Relaxed structures: Ba3Au2Zn2As4

In Ba3Au2Zn2As4, a fraction x of the Ba atoms was replaced by Sr. Every composition used one cell of 22 atoms with 6 of these sites, and the atoms and the lattice relaxed.

Ba3Au2Zn2As4 (C2/m), relaxed in PBEsol (VASP):
{"group": "C2/m", "cell": {"a": 7.678, "b": 4.438, "c": 16.399, "beta": 90.04}, "sites": [["As", "4i", 0.1663, 0.5, 0.8617], ["As", "4i", 0.167, 0.5, 0.4023], ["Au", "4i", 0.1671, 0.5, 0.1402], ["Ba", "2a", 0, 0, 0], ["Ba", "4i", 0.0003, 0, 0.2784], ["Zn", "4i", 0.1664, 0.5, 0.5576]]}

Sr3Au2Zn2As4 (C2/m), relaxed in PBEsol (VASP):
{"group": "C2/m", "cell": {"a": 7.572, "b": 4.377, "c": 15.521, "beta": 90.04}, "sites": [["As", "4i", 0.1664, 0.5, 0.8632], ["As", "4i", 0.1671, 0.5, 0.3961], ["Au", "4i", 0.167, 0.5, 0.1386], ["Sr", "2a", 0, 0, 0], ["Sr", "4i", 0.0004, 0, 0.2751], ["Zn", "4i", 0.1662, 0.5, 0.5603]]}
